Relaxed structures: Fm-3m Al(111) on Pbca ZnAs(001)

12 cells of Al(111) on 2 of ZnAs(001), with [10-1] along [100]; the film is strained by +0.6% and −1.3% in the plane and +0.4% along its normal. The learned potential PET-MAD placed the film on the substrate, for up to three pairs of terminations. DFT then relaxed up to 6 Å on each side of the interface, with the rest of the substrate held and the rest of the film rigid, and the same atoms of each slab alone.

The interface (Al72As48Zn48), relaxed in r2SCAN+rVV10:
168
Lattice="5.6609 0 0 0 14.4295 0 0 0 48" pbc="T T F"
As 4.888 0.39 6.773
As 3.6 4 6.771
As 4.888 7.605 6.773
As 3.6 11.214 6.771
Zn 5.591 2.583 7.325
Zn 2.894 6.191 7.321
Zn 5.591 9.798 7.325
Zn 2.894 13.406 7.321
As 2.081 3.061 8.431
As 0.744 6.665 8.433
As 2.081 10.275 8.431
As 0.744 13.88 8.433
Zn 3.305 1.008 8.736
Zn 5.172 4.617 8.734
Zn 3.305 8.223 8.736
Zn 5.172 11.832 8.734
Zn 0.276 0.868 10.411
Zn 2.555 4.474 10.413
Zn 0.276 8.082 10.411
Zn 2.555 11.688 10.413
As 4.864 3.087 10.675
As 3.627 6.692 10.677
As 4.864 10.302 10.675
As 3.627 13.906 10.677
As 2.053 0.534 12.189
As 0.777 4.141 12.189
As 2.053 7.749 12.189
As 0.777 11.356 12.189
Zn 3.051 2.771 12.43
Zn 5.441 6.379 12.43
Zn 3.051 9.986 12.43
Zn 5.441 13.593 12.43
Zn 0.22 2.771 14.185
Zn 2.61 6.379 14.185
Zn 0.22 9.986 14.185
Zn 2.61 13.593 14.185
As 4.884 0.534 14.426
As 3.608 4.141 14.426
As 4.884 7.749 14.426
As 3.608 11.356 14.426
As 2.053 3.074 15.955
As 0.777 6.681 15.955
As 2.053 10.288 15.955
As 0.777 13.896 15.955
Zn 3.051 0.836 16.195
Zn 5.441 4.444 16.195
Zn 3.051 8.051 16.195
Zn 5.441 11.658 16.195
Zn 0.22 0.836 17.951
Zn 2.61 4.444 17.951
Zn 0.22 8.051 17.951
Zn 2.61 11.658 17.951
As 4.884 3.074 18.191
As 3.608 6.681 18.191
As 4.884 10.288 18.191
As 3.608 13.896 18.191
As 2.053 0.534 19.72
As 0.777 4.141 19.72
As 2.053 7.749 19.72
As 0.777 11.356 19.72
Zn 3.051 2.771 19.96
Zn 5.441 6.379 19.96
Zn 3.051 9.986 19.96
Zn 5.441 13.593 19.96
Zn 0.22 2.771 21.716
Zn 2.61 6.379 21.716
Zn 0.22 9.986 21.716
Zn 2.61 13.593 21.716
As 4.884 0.534 21.956
As 3.608 4.141 21.956
As 4.884 7.749 21.956
As 3.608 11.356 21.956
As 2.066 3.049 23.48
As 0.769 6.653 23.456
As 2.053 10.289 23.478
As 0.786 13.91 23.482
Zn 3.063 0.814 23.748
Zn 5.451 4.422 23.743
Zn 3.033 8.049 23.726
Zn 5.459 11.69 23.695
Zn 0.063 8.061 25.341
Zn 0.16 0.859 25.453
Zn 2.629 4.409 25.456
Zn 2.652 11.657 25.46
As 3.527 6.647 25.745
As 4.885 10.316 25.671
As 4.924 3.107 25.81
As 3.641 13.872 25.762
As 1.853 7.843 27.022
As 2.01 0.574 27.152
As 0.833 11.297 27.247
As 0.869 4.233 27.274
Zn 3.099 9.913 27.368
Zn 3.089 2.788 27.511
Zn 5.308 6.489 27.502
Zn 5.516 13.561 27.537
Al 2.894 0.592 29.59
Al 1.634 7.783 29.575
Al 0.222 10.226 29.562
Al 1.446 2.997 29.676
Al 4.498 7.826 29.695
Al 0.054 0.618 29.761
Al 4.306 2.984 29.778
Al 0.161 5.38 29.797
Al 2.994 5.404 29.765
Al 1.606 12.629 29.827
Al 4.356 12.651 29.761
Al 3.095 10.247 29.856
Al 2.942 2.184 32.03
Al 0.165 7.007 32.042
Al 2.982 7.017 32.028
Al 1.572 9.4 32.031
Al 0.153 11.804 32.02
Al 0.117 2.207 32.089
Al 1.556 4.578 32.06
Al 4.367 4.61 32.069
Al 4.426 9.405 32.059
Al 2.972 11.813 32.118
Al 1.548 14.235 32.059
Al 4.374 14.218 32.051
Al 1.557 1.394 34.384
Al 4.388 1.394 34.384
Al 0.142 3.799 34.384
Al 2.972 3.799 34.384
Al 1.557 6.203 34.384
Al 4.388 6.203 34.384
Al 0.142 8.608 34.384
Al 2.972 8.608 34.384
Al 1.557 11.013 34.384
Al 4.388 11.013 34.384
Al 0.142 13.418 34.384
Al 2.972 13.418 34.384
Al 0.142 0.592 36.691
Al 2.972 0.592 36.691
Al 1.557 2.997 36.691
Al 4.388 2.997 36.691
Al 0.142 5.402 36.691
Al 2.972 5.402 36.691
Al 1.557 7.807 36.691
Al 4.388 7.807 36.691
Al 0.142 10.212 36.691
Al 2.972 10.212 36.691
Al 1.557 12.617 36.691
Al 4.388 12.617 36.691
Al 0.143 2.203 38.992
Al 2.974 2.203 38.992
Al 1.558 4.608 38.992
Al 4.389 4.608 38.992
Al 0.143 7.013 38.992
Al 2.974 7.013 38.992
Al 1.558 9.418 38.992
Al 4.389 9.418 38.992
Al 0.143 11.823 38.992
Al 2.974 11.823 38.992
Al 1.558 14.228 38.992
Al 4.389 14.228 38.992
Al 1.555 1.404 41.315
Al 4.385 1.404 41.315
Al 0.14 3.809 41.315
Al 2.97 3.809 41.315
Al 1.555 6.214 41.315
Al 4.385 6.214 41.315
Al 0.14 8.619 41.315
Al 2.97 8.619 41.315
Al 1.555 11.024 41.315
Al 4.385 11.024 41.315
Al 0.14 13.429 41.315
Al 2.97 13.429 41.315

The strained slab of Fm-3m Al(111) alone (Al72), relaxed in r2SCAN+rVV10:
72
Lattice="5.6609 0 0 0 14.4295 0 0 0 25.6" pbc="T T F"
Al 0.133 0.575 7.022
Al 2.964 0.575 7.022
Al 1.548 2.98 7.022
Al 4.379 2.98 7.022
Al 0.133 5.385 7.022
Al 2.964 5.385 7.022
Al 1.548 7.79 7.022
Al 4.379 7.79 7.022
Al 0.133 10.195 7.022
Al 2.964 10.195 7.022
Al 1.548 12.6 7.022
Al 4.379 12.6 7.022
Al 0.135 2.185 9.346
Al 2.965 2.185 9.346
Al 1.55 4.59 9.346
Al 4.381 4.59 9.346
Al 0.135 6.995 9.346
Al 2.965 6.995 9.346
Al 1.55 9.4 9.346
Al 4.381 9.4 9.346
Al 0.135 11.805 9.346
Al 2.965 11.805 9.346
Al 1.55 14.21 9.346
Al 4.381 14.21 9.346
Al 1.548 1.396 11.647
Al 4.378 1.396 11.647
Al 0.132 3.801 11.647
Al 2.963 3.801 11.647
Al 1.548 6.206 11.647
Al 4.378 6.206 11.647
Al 0.132 8.611 11.647
Al 2.963 8.611 11.647
Al 1.548 11.016 11.647
Al 4.378 11.016 11.647
Al 0.132 13.421 11.647
Al 2.963 13.421 11.647
Al 0.132 0.595 13.954
Al 2.963 0.595 13.954
Al 1.548 3 13.954
Al 4.378 3 13.954
Al 0.132 5.405 13.954
Al 2.963 5.405 13.954
Al 1.548 7.809 13.954
Al 4.378 7.809 13.954
Al 0.132 10.214 13.954
Al 2.963 10.214 13.954
Al 1.548 12.619 13.954
Al 4.378 12.619 13.954
Al 0.134 2.206 16.255
Al 2.964 2.206 16.255
Al 1.549 4.611 16.255
Al 4.38 4.611 16.255
Al 0.134 7.016 16.255
Al 2.964 7.016 16.255
Al 1.549 9.421 16.255
Al 4.38 9.421 16.255
Al 0.134 11.825 16.255
Al 2.964 11.825 16.255
Al 1.549 14.23 16.255
Al 4.38 14.23 16.255
Al 1.545 1.407 18.578
Al 4.376 1.407 18.578
Al 0.13 3.812 18.578
Al 2.96 3.812 18.578
Al 1.545 6.217 18.578
Al 4.376 6.217 18.578
Al 0.13 8.622 18.578
Al 2.96 8.622 18.578
Al 1.545 11.027 18.578
Al 4.376 11.027 18.578
Al 0.13 13.431 18.578
Al 2.96 13.431 18.578
